Relaxed structures: P-3m1 ZrS2(0001) on Fm-3m Mg2Ge(110)

10 cells of ZrS2(0001) on 4 of Mg2Ge(110), with [1-100] along [001]; the film is strained by −0.4% and −2.5% in the plane and +1.4% along its normal. The learned potential PET-MAD placed the film on the substrate, for up to three pairs of terminations. DFT then relaxed up to 6 Å on each side of the interface, with the rest of the substrate held and the rest of the film rigid, and the same atoms of each slab alone.

The interface (40 Ge, 80 Mg, 80 S and 40 Zr atoms), relaxed in r2SCAN+rVV10:
240
Lattice="0 6.3425 0 -17.9393 0 0 0 0 56" pbc="T T F"
Ge -15.696 3.172 6.547
Ge -11.211 3.172 6.547
Ge -6.726 3.172 6.547
Ge -2.241 3.172 6.547
Mg -13.454 1.714 6.639
Mg -8.969 1.714 6.639
Mg -4.484 1.714 6.639
Mg 0.001 1.714 6.639
Mg -13.454 4.628 6.642
Mg -8.969 4.628 6.642
Mg -4.484 4.628 6.642
Mg 0.001 4.628 6.642
Ge -13.454 0 8.762
Ge -8.97 0 8.762
Ge -4.485 0 8.762
Ge 0 0 8.762
Mg -15.696 1.612 8.794
Mg -11.212 1.612 8.794
Mg -6.727 1.612 8.794
Mg -2.242 1.612 8.794
Mg -15.695 4.731 8.793
Mg -11.211 4.731 8.793
Mg -6.726 4.731 8.793
Mg -2.241 4.731 8.793
Mg -13.454 1.586 11.06
Mg -8.97 1.586 11.06
Mg -4.485 1.586 11.06
Mg 0 1.586 11.06
Ge -15.697 3.171 11.06
Ge -11.212 3.171 11.06
Ge -6.727 3.171 11.06
Ge -2.242 3.171 11.06
Mg -13.454 4.757 11.06
Mg -8.97 4.757 11.06
Mg -4.485 4.757 11.06
Mg 0 4.757 11.06
Ge -13.454 0 13.302
Ge -8.97 0 13.302
Ge -4.485 0 13.302
Ge 0 0 13.302
Mg -15.697 1.586 13.302
Mg -11.212 1.586 13.302
Mg -6.727 1.586 13.302
Mg -2.242 1.586 13.302
Mg -15.697 4.757 13.302
Mg -11.212 4.757 13.302
Mg -6.727 4.757 13.302
Mg -2.242 4.757 13.302
Mg -13.454 1.586 15.545
Mg -8.97 1.586 15.545
Mg -4.485 1.586 15.545
Mg 0 1.586 15.545
Ge -15.697 3.171 15.545
Ge -11.212 3.171 15.545
Ge -6.727 3.171 15.545
Ge -2.242 3.171 15.545
Mg -13.454 4.757 15.545
Mg -8.97 4.757 15.545
Mg -4.485 4.757 15.545
Mg 0 4.757 15.545
Ge -13.454 0 17.787
Ge -8.97 0 17.787
Ge -4.485 0 17.787
Ge 0 0 17.787
Mg -15.697 1.586 17.787
Mg -11.212 1.586 17.787
Mg -6.727 1.586 17.787
Mg -2.242 1.586 17.787
Mg -15.697 4.757 17.787
Mg -11.212 4.757 17.787
Mg -6.727 4.757 17.787
Mg -2.242 4.757 17.787
Mg -13.454 1.586 20.03
Mg -8.97 1.586 20.03
Mg -4.485 1.586 20.03
Mg 0 1.586 20.03
Ge -15.697 3.171 20.03
Ge -11.212 3.171 20.03
Ge -6.727 3.171 20.03
Ge -2.242 3.171 20.03
Mg -13.454 4.757 20.03
Mg -8.97 4.757 20.03
Mg -4.485 4.757 20.03
Mg 0 4.757 20.03
Ge -13.456 0.001 22.242
Ge -4.488 0.008 22.213
Ge -8.964 0.005 22.289
Ge -0.01 0.004 22.288
Mg -15.713 1.576 22.253
Mg -11.199 1.577 22.256
Mg -6.72 1.592 22.297
Mg -2.256 1.591 22.293
Mg -15.713 4.768 22.252
Mg -11.199 4.768 22.255
Mg -6.72 4.762 22.297
Mg -2.256 4.762 22.292
Mg -13.458 1.65 24.403
Mg -13.459 4.699 24.405
Mg -4.488 1.616 24.465
Mg -8.968 1.66 24.491
Mg -0.012 1.66 24.484
Ge -15.695 3.17 24.468
Ge -11.224 3.171 24.476
Mg -8.973 4.701 24.489
Mg -0.007 4.698 24.482
Mg -4.487 4.759 24.464
Ge -6.734 3.185 24.607
Ge -2.243 3.182 24.593
Ge -13.461 0.008 26.49
Ge -4.49 0.021 26.466
Ge -8.972 0.012 26.59
Ge -0.005 0.01 26.589
Mg -15.675 1.585 26.703
Mg -11.248 1.583 26.717
Mg -15.68 4.77 26.688
Mg -11.241 4.774 26.701
Mg -6.682 1.544 26.928
Mg -2.293 1.546 26.911
Mg -6.667 4.819 26.929
Mg -2.309 4.818 26.907
S -15.346 3.185 28.709
S -11.667 3.187 28.709
S -1.075 3.182 28.838
S -17.166 0.024 28.924
S -13.508 0.016 28.945
S -9.848 0.025 28.91
S -8.005 3.181 28.854
S -4.549 3.173 29.024
S -6.311 0.025 29.12
S -2.774 0.023 29.109
Zr -17.143 4.254 30.417
Zr -13.505 4.295 30.395
Zr -9.877 4.259 30.415
Zr -15.283 1.009 30.455
Zr -11.732 1.012 30.453
Zr -8.156 1.074 30.573
Zr -0.932 1.062 30.567
Zr -6.321 4.26 30.594
Zr -2.766 4.264 30.58
Zr -4.536 1.121 30.665
S -13.508 2.18 31.841
S -17.045 2.186 31.896
S -9.98 2.191 31.9
S -15.311 5.251 31.852
S -11.709 5.255 31.855
S -6.38 2.169 32.049
S -2.698 2.174 32.043
S -8.178 5.295 31.973
S -4.54 5.326 32.049
S -0.906 5.288 31.969
S -17.099 0.058 34.898
S -13.511 0.058 34.898
S -9.923 0.058 34.898
S -6.335 0.058 34.898
S -2.747 0.058 34.898
S -15.305 3.229 34.898
S -11.717 3.229 34.898
S -8.129 3.229 34.898
S -4.541 3.229 34.898
S -0.953 3.229 34.898
Zr -15.305 1.125 36.363
Zr -11.717 1.125 36.363
Zr -8.129 1.125 36.363
Zr -4.541 1.125 36.363
Zr -0.954 1.125 36.363
Zr -17.099 4.296 36.363
Zr -13.511 4.296 36.363
Zr -9.923 4.296 36.363
Zr -6.335 4.296 36.363
Zr -2.747 4.296 36.363
S -17.099 2.192 37.829
S -13.511 2.192 37.829
S -9.923 2.192 37.829
S -6.335 2.192 37.829
S -2.747 2.192 37.829
S -15.305 5.364 37.829
S -11.717 5.364 37.829
S -8.129 5.364 37.829
S -4.541 5.364 37.829
S -0.953 5.364 37.829
S -17.099 0.058 40.838
S -13.511 0.058 40.838
S -9.923 0.058 40.838
S -6.335 0.058 40.838
S -2.747 0.058 40.838
S -15.305 3.229 40.838
S -11.717 3.229 40.838
S -8.129 3.229 40.838
S -4.541 3.229 40.838
S -0.953 3.229 40.838
Zr -15.305 1.125 42.304
Zr -11.717 1.125 42.304
Zr -8.129 1.125 42.304
Zr -4.541 1.125 42.304
Zr -0.954 1.125 42.304
Zr -17.099 4.296 42.304
Zr -13.511 4.296 42.304
Zr -9.923 4.296 42.304
Zr -6.335 4.296 42.304
Zr -2.747 4.296 42.304
S -17.099 2.192 43.769
S -13.511 2.192 43.769
S -9.923 2.192 43.769
S -6.335 2.192 43.769
S -2.747 2.192 43.769
S -15.305 5.364 43.769
S -11.717 5.364 43.769
S -8.129 5.364 43.769
S -4.541 5.364 43.769
S -0.953 5.364 43.769
S -17.099 0.082 46.687
S -13.511 0.082 46.687
S -9.923 0.082 46.687
S -6.335 0.082 46.687
S -2.747 0.082 46.687
S -15.305 3.254 46.687
S -11.717 3.254 46.687
S -8.129 3.254 46.687
S -4.541 3.254 46.687
S -0.953 3.254 46.687
Zr -15.308 1.14 48.145
Zr -11.72 1.14 48.145
Zr -8.133 1.14 48.145
Zr -4.545 1.14 48.145
Zr -0.957 1.14 48.145
Zr -17.102 4.311 48.145
Zr -13.514 4.311 48.145
Zr -9.927 4.311 48.145
Zr -6.339 4.311 48.145
Zr -2.751 4.311 48.145
S -17.099 2.213 49.609
S -13.512 2.213 49.609
S -9.924 2.213 49.609
S -6.336 2.213 49.609
S -2.748 2.213 49.609
S -15.305 5.384 49.609
S -11.717 5.384 49.609
S -8.13 5.384 49.609
S -4.542 5.384 49.609
S -0.954 5.384 49.609

The strained slab of P-3m1 ZrS2(0001) alone (80 S and 40 Zr atoms), relaxed in r2SCAN+rVV10:
120
Lattice="0 6.3425 0 -17.9393 0 0 0 0 33.6" pbc="T T F"
S -17.108 0.031 6.522
S -13.519 0.032 6.522
S -9.932 0.033 6.523
S -6.344 0.033 6.521
S -2.755 0.034 6.52
S -15.315 3.206 6.521
S -11.724 3.204 6.523
S -8.137 3.205 6.521
S -4.551 3.204 6.519
S -0.96 3.206 6.521
Zr -15.31 1.099 7.98
Zr -11.722 1.099 7.989
Zr -8.133 1.1 7.985
Zr -4.546 1.099 7.986
Zr -0.958 1.101 7.988
Zr -17.104 4.271 7.995
Zr -13.516 4.269 7.988
Zr -9.928 4.271 7.988
Zr -6.341 4.271 7.987
Zr -2.753 4.27 7.98
S -17.104 2.164 9.449
S -13.52 2.166 9.446
S -9.93 2.167 9.446
S -6.341 2.167 9.447
S -2.755 2.168 9.445
S -15.311 5.34 9.446
S -11.724 5.337 9.448
S -8.136 5.339 9.447
S -4.547 5.338 9.444
S -0.962 5.338 9.447
S -17.101 0.058 12.37
S -13.513 0.058 12.37
S -9.925 0.058 12.37
S -6.337 0.058 12.37
S -2.749 0.058 12.37
S -15.307 3.23 12.37
S -11.719 3.23 12.37
S -8.131 3.23 12.37
S -4.543 3.23 12.37
S -0.955 3.23 12.37
Zr -15.307 1.125 13.835
Zr -11.719 1.125 13.835
Zr -8.131 1.125 13.835
Zr -4.543 1.125 13.835
Zr -0.956 1.125 13.835
Zr -17.101 4.297 13.835
Zr -13.513 4.297 13.835
Zr -9.925 4.297 13.835
Zr -6.337 4.297 13.835
Zr -2.749 4.297 13.835
S -17.101 2.192 15.3
S -13.513 2.192 15.3
S -9.925 2.192 15.3
S -6.337 2.192 15.3
S -2.749 2.192 15.3
S -15.307 5.364 15.3
S -11.719 5.364 15.3
S -8.131 5.364 15.3
S -4.543 5.364 15.3
S -0.956 5.364 15.3
S -17.101 0.058 18.31
S -13.513 0.058 18.31
S -9.925 0.058 18.31
S -6.337 0.058 18.31
S -2.749 0.058 18.31
S -15.307 3.23 18.31
S -11.719 3.23 18.31
S -8.131 3.23 18.31
S -4.543 3.23 18.31
S -0.955 3.23 18.31
Zr -15.307 1.125 19.776
Zr -11.719 1.125 19.776
Zr -8.131 1.125 19.776
Zr -4.543 1.125 19.776
Zr -0.956 1.125 19.776
Zr -17.101 4.297 19.776
Zr -13.513 4.297 19.776
Zr -9.925 4.297 19.776
Zr -6.337 4.297 19.776
Zr -2.749 4.297 19.776
S -17.101 2.192 21.241
S -13.513 2.192 21.241
S -9.925 2.192 21.241
S -6.337 2.192 21.241
S -2.749 2.192 21.241
S -15.307 5.364 21.241
S -11.719 5.364 21.241
S -8.131 5.364 21.241
S -4.543 5.364 21.241
S -0.956 5.364 21.241
S -17.101 0.083 24.158
S -13.513 0.083 24.158
S -9.925 0.083 24.158
S -6.337 0.083 24.158
S -2.749 0.083 24.158
S -15.307 3.254 24.158
S -11.719 3.254 24.158
S -8.131 3.254 24.158
S -4.543 3.254 24.158
S -0.956 3.254 24.158
Zr -15.31 1.14 25.616
Zr -11.723 1.14 25.616
Zr -8.135 1.14 25.616
Zr -4.547 1.14 25.616
Zr -0.959 1.14 25.616
Zr -17.104 4.312 25.616
Zr -13.516 4.312 25.616
Zr -9.929 4.312 25.616
Zr -6.341 4.312 25.616
Zr -2.753 4.312 25.616
S -17.101 2.213 27.081
S -13.514 2.213 27.081
S -9.926 2.213 27.081
S -6.338 2.213 27.081
S -2.75 2.213 27.081
S -15.307 5.385 27.081
S -11.72 5.385 27.081
S -8.132 5.385 27.081
S -4.544 5.385 27.081
S -0.956 5.385 27.081
